Relaxed crystal structures

Hf6NiGa2 (P-62m), relaxed in r2SCAN:
{"group": "P-62m", "cell": {"a": 7.72, "c": 3.343}, "sites": [["Hf", "3f", 0.4018, 0, 0], ["Hf", "3g", 0.7475, 0, 0.5], ["Ni", "1a", 0, 0, 0], ["Ga", "2d", "1/3", "2/3", 0.5]]}

Y4Ni2Zn3 (Cmmm), relaxed in r2SCAN:
{"group": "Cmmm", "cell": {"a": 3.696, "b": 27.915, "c": 3.621}, "sites": [["Y", "4j", 0, 0.438, 0.5], ["Y", "4j", 0, 0.3106, 0.5], ["Ni", "4i", 0, 0.2246, 0], ["Zn", "2a", 0, 0, 0], ["Zn", "4i", 0, 0.1277, 0]]}

Y2OsGa3 (P63/mmc), relaxed in r2SCAN:
{"group": "P6_3/mmc", "cell": {"a": 5.439, "c": 8.671}, "sites": [["Y", "4f", "1/3", "2/3", 0.052], ["Os", "2a", 0, 0, 0], ["Ga", "6h", 0.8357, 0.6714, 0.25]]}

Y2OsGa3 (Cm), relaxed in r2SCAN:
{"group": "Cm", "cell": {"a": 10.733, "b": 4.236, "c": 7.128, "beta": 132.62}, "sites": [["Y", "2a", 0.54, 0, 0.29], ["Y", "2a", 0.4422, 0, 0.6973], ["Os", "2a", 0.1447, 0, 0.1144], ["Ga", "2a", 0.1586, 0, 0.7429], ["Ga", "2a", 0.8157, 0, 0.2694], ["Ga", "2a", 0.8343, 0, 0.877]]}
